Relaxed structures: Fm-3m Ir(111) on C2/m TaAs2(20-1)

15 cells of Ir(111) on 4 of TaAs2(20-1), with [2-31] along [112]; the film is strained by +1.7% and −4.5% in the plane and +0.8% along its normal. The learned potential PET-MAD placed the film on the substrate, for up to three pairs of terminations. DFT then relaxed up to 6 Å on each side of the interface, with the rest of the substrate held and the rest of the film rigid, and the same atoms of each slab alone.

The interface (As48Ir90Ta24), relaxed in r2SCAN+rVV10:
162
Lattice="1.7031 6.8015 0 -13.6245 0 0 0 0 38.4" pbc="T T F"
As -10.217 6.137 6.635
As -6.811 6.137 6.635
As -3.405 6.137 6.635
As 0.001 6.137 6.635
As -10.217 2.377 6.839
As -6.811 2.377 6.839
As -3.405 2.377 6.839
As 0.001 2.377 6.839
Ta -11.924 4.26 7.521
Ta -8.518 4.26 7.521
Ta -5.112 4.26 7.521
Ta -1.706 4.26 7.521
Ta -10.219 0.27 8.553
Ta -6.813 0.27 8.553
Ta -3.407 0.27 8.553
Ta 0 0.27 8.553
As -11.924 2.209 9.157
As -8.517 2.209 9.157
As -5.111 2.209 9.157
As -1.705 2.209 9.157
As -10.217 5.11 9.418
As -6.811 5.11 9.418
As -3.405 5.11 9.418
As 0.001 5.11 9.418
As -10.218 0.003 11.28
As -6.812 0.003 11.28
As -3.406 0.003 11.28
As 0 0.003 11.28
As -11.921 2.894 11.499
As -8.515 2.894 11.499
As -5.109 2.894 11.499
As -1.703 2.894 11.499
Ta -10.218 4.845 12.1
Ta -6.812 4.845 12.1
Ta -3.406 4.845 12.1
Ta 0 4.845 12.1
Ta -11.921 0.843 13.202
Ta -8.515 0.843 13.202
Ta -5.109 0.843 13.202
Ta -1.703 0.843 13.202
As -10.218 2.794 13.802
As -6.812 2.794 13.802
As -3.406 2.794 13.802
As 0 2.794 13.802
As -11.927 5.697 14.021
As -8.519 5.689 14.007
As -5.107 5.692 14.011
As -1.702 5.697 14.02
As -11.94 0.6 15.941
As -8.523 0.611 15.896
As -5.092 0.613 15.935
As -1.702 0.594 16.004
As -10.233 3.464 16.142
As -6.806 3.465 16.13
As -3.395 3.466 16.163
As -0.018 3.46 16.162
Ta -11.918 5.421 16.725
Ta -8.509 5.438 16.674
Ta -5.115 5.438 16.676
Ta -1.716 5.449 16.728
Ta -6.821 1.401 17.821
Ta -10.229 1.409 17.856
Ta -0.027 1.429 17.993
Ta -3.377 1.457 18.018
As -8.5 3.354 18.342
As -11.944 3.377 18.444
As -5.142 3.38 18.374
As -1.706 3.442 18.464
As -10.195 6.204 18.585
As -6.825 6.301 18.561
As -3.439 6.268 18.6
As 0.012 6.033 18.658
Ir -1.6 0.88 20.395
Ir -0.125 3.093 20.378
Ir -12.514 0.837 20.632
Ir -4.337 0.847 20.632
Ir -2.902 3.103 20.581
Ir -9.782 0.85 20.7
Ir -7.062 0.857 20.684
Ir -11.013 3.107 20.652
Ir -8.307 3.123 20.725
Ir -5.605 3.125 20.715
Ir -9.576 5.372 20.776
Ir -6.838 5.393 20.776
Ir -4.108 5.389 20.765
Ir -1.374 5.37 20.784
Ir 1.308 5.367 20.788
Ir -1.524 2.344 22.799
Ir -11.161 0.102 22.928
Ir -8.44 0.103 22.942
Ir -5.724 0.094 22.938
Ir -2.997 0.097 22.909
Ir -0.258 0.103 22.909
Ir -12.433 2.356 22.872
Ir -9.69 2.359 22.928
Ir -6.966 2.363 22.931
Ir -4.25 2.355 22.905
Ir -10.964 4.613 22.935
Ir -8.23 4.623 22.944
Ir -5.489 4.628 22.941
Ir -2.764 4.616 22.934
Ir -0.054 4.621 22.94
Ir -11.082 1.617 25.139
Ir -2.889 1.622 25.121
Ir -0.18 1.625 25.101
Ir -12.338 3.878 25.14
Ir -1.423 3.881 25.142
Ir -10.849 6.155 25.135
Ir -2.668 6.152 25.145
Ir 0.06 6.164 25.126
Ir -8.349 1.613 25.161
Ir -5.62 1.613 25.153
Ir -9.609 3.874 25.16
Ir -6.874 3.874 25.165
Ir -4.143 3.874 25.153
Ir -8.121 6.149 25.158
Ir -5.396 6.146 25.163
Ir -12.457 0.875 27.381
Ir -9.732 0.875 27.381
Ir -7.007 0.875 27.381
Ir -4.282 0.875 27.381
Ir -1.557 0.875 27.381
Ir -10.981 3.142 27.381
Ir -8.256 3.142 27.381
Ir -5.531 3.142 27.381
Ir -2.806 3.142 27.381
Ir -0.081 3.142 27.381
Ir -12.23 5.409 27.381
Ir -9.505 5.409 27.381
Ir -6.78 5.409 27.381
Ir -4.055 5.409 27.381
Ir -1.33 5.409 27.381
Ir -11.106 0.136 29.591
Ir -8.381 0.136 29.591
Ir -5.656 0.136 29.591
Ir -2.931 0.136 29.591
Ir -0.206 0.136 29.591
Ir -12.354 2.403 29.591
Ir -9.63 2.403 29.591
Ir -6.905 2.403 29.591
Ir -4.18 2.403 29.591
Ir -1.455 2.403 29.591
Ir -10.879 4.67 29.591
Ir -8.154 4.67 29.591
Ir -5.429 4.67 29.591
Ir -2.704 4.67 29.591
Ir 0.021 4.67 29.591
Ir -11.006 1.665 31.777
Ir -8.281 1.665 31.777
Ir -5.556 1.665 31.777
Ir -2.831 1.665 31.777
Ir -0.106 1.665 31.777
Ir -12.255 3.932 31.777
Ir -9.53 3.932 31.777
Ir -6.805 3.932 31.777
Ir -4.08 3.932 31.777
Ir -1.355 3.932 31.777
Ir -10.779 6.199 31.777
Ir -8.054 6.199 31.777
Ir -5.329 6.199 31.777
Ir -2.604 6.199 31.777
Ir 0.121 6.199 31.777

The strained slab of Fm-3m Ir(111) alone (Ir90), relaxed in r2SCAN+rVV10:
90
Lattice="1.7031 6.8015 0 -13.6245 0 0 0 0 25.6" pbc="T T F"
Ir -12.541 0.845 7.264
Ir -9.816 0.845 7.264
Ir -7.091 0.845 7.264
Ir -4.366 0.845 7.264
Ir -1.641 0.845 7.264
Ir -11.065 3.112 7.264
Ir -8.34 3.112 7.264
Ir -5.615 3.112 7.264
Ir -2.89 3.112 7.264
Ir -0.165 3.112 7.264
Ir -9.589 5.379 7.264
Ir -6.864 5.379 7.264
Ir -4.139 5.379 7.264
Ir -1.414 5.379 7.264
Ir 1.311 5.379 7.264
Ir -11.179 0.113 9.456
Ir -8.454 0.113 9.456
Ir -5.729 0.113 9.456
Ir -3.004 0.113 9.456
Ir -0.279 0.113 9.456
Ir -12.428 2.38 9.456
Ir -9.703 2.38 9.456
Ir -6.978 2.38 9.456
Ir -4.253 2.38 9.456
Ir -1.528 2.38 9.456
Ir -10.952 4.647 9.456
Ir -8.227 4.647 9.456
Ir -5.502 4.647 9.456
Ir -2.777 4.647 9.456
Ir -0.052 4.647 9.456
Ir -11.076 1.64 11.679
Ir -8.351 1.64 11.679
Ir -5.626 1.64 11.679
Ir -2.901 1.64 11.679
Ir -0.177 1.64 11.679
Ir -12.325 3.907 11.679
Ir -9.6 3.907 11.679
Ir -6.875 3.907 11.679
Ir -4.151 3.907 11.679
Ir -1.426 3.907 11.679
Ir -10.849 6.174 11.679
Ir -8.124 6.174 11.679
Ir -5.399 6.174 11.679
Ir -2.675 6.174 11.679
Ir 0.05 6.174 11.679
Ir -12.473 0.892 13.92
Ir -9.748 0.892 13.92
Ir -7.023 0.892 13.92
Ir -4.298 0.892 13.92
Ir -1.573 0.892 13.92
Ir -10.997 3.159 13.92
Ir -8.272 3.159 13.92
Ir -5.547 3.159 13.92
Ir -2.822 3.159 13.92
Ir -0.097 3.159 13.92
Ir -12.246 5.426 13.92
Ir -9.521 5.426 13.92
Ir -6.796 5.426 13.92
Ir -4.071 5.426 13.92
Ir -1.346 5.426 13.92
Ir -11.121 0.153 16.13
Ir -8.396 0.153 16.13
Ir -5.672 0.153 16.13
Ir -2.947 0.153 16.13
Ir -0.222 0.153 16.13
Ir -12.37 2.421 16.13
Ir -9.645 2.421 16.13
Ir -6.92 2.421 16.13
Ir -4.196 2.421 16.13
Ir -1.471 2.421 16.13
Ir -10.894 4.688 16.13
Ir -8.169 4.688 16.13
Ir -5.445 4.688 16.13
Ir -2.72 4.688 16.13
Ir 0.005 4.688 16.13
Ir -11.022 1.682 18.316
Ir -8.297 1.682 18.316
Ir -5.572 1.682 18.316
Ir -2.847 1.682 18.316
Ir -0.122 1.682 18.316
Ir -12.271 3.949 18.316
Ir -9.546 3.949 18.316
Ir -6.821 3.949 18.316
Ir -4.096 3.949 18.316
Ir -1.371 3.949 18.316
Ir -10.794 6.216 18.316
Ir -8.07 6.216 18.316
Ir -5.345 6.216 18.316
Ir -2.62 6.216 18.316
Ir 0.105 6.216 18.316
